Relaxed structures from a DFT study of gaseous BH2I; name: iodoborane

They can include metastable forms and fragments. An ion may have rearranged or come apart. Learned potentials proposed many of the starting structures.

The cation of BH2I (1 B, 2 H and 1 I atoms, charge +1, doublet), relaxed in ωB97X-D3(BJ):
4
pbc="F F F"
B 0.081 0.133 -0.244
H 0.539 -0.593 -1.063
H -0.105 1.304 -0.244
I -0.515 -0.844 1.551

The anion of BH2I (1 B, 2 H and 1 I atoms, charge -1, doublet), relaxed in ωB97X-D3(BJ):
4
pbc="F F F"
B 0.32 0.082 -0.237
H 0.184 -0.802 -1.042
H 0.075 1.235 -0.48
I -0.579 -0.515 1.759
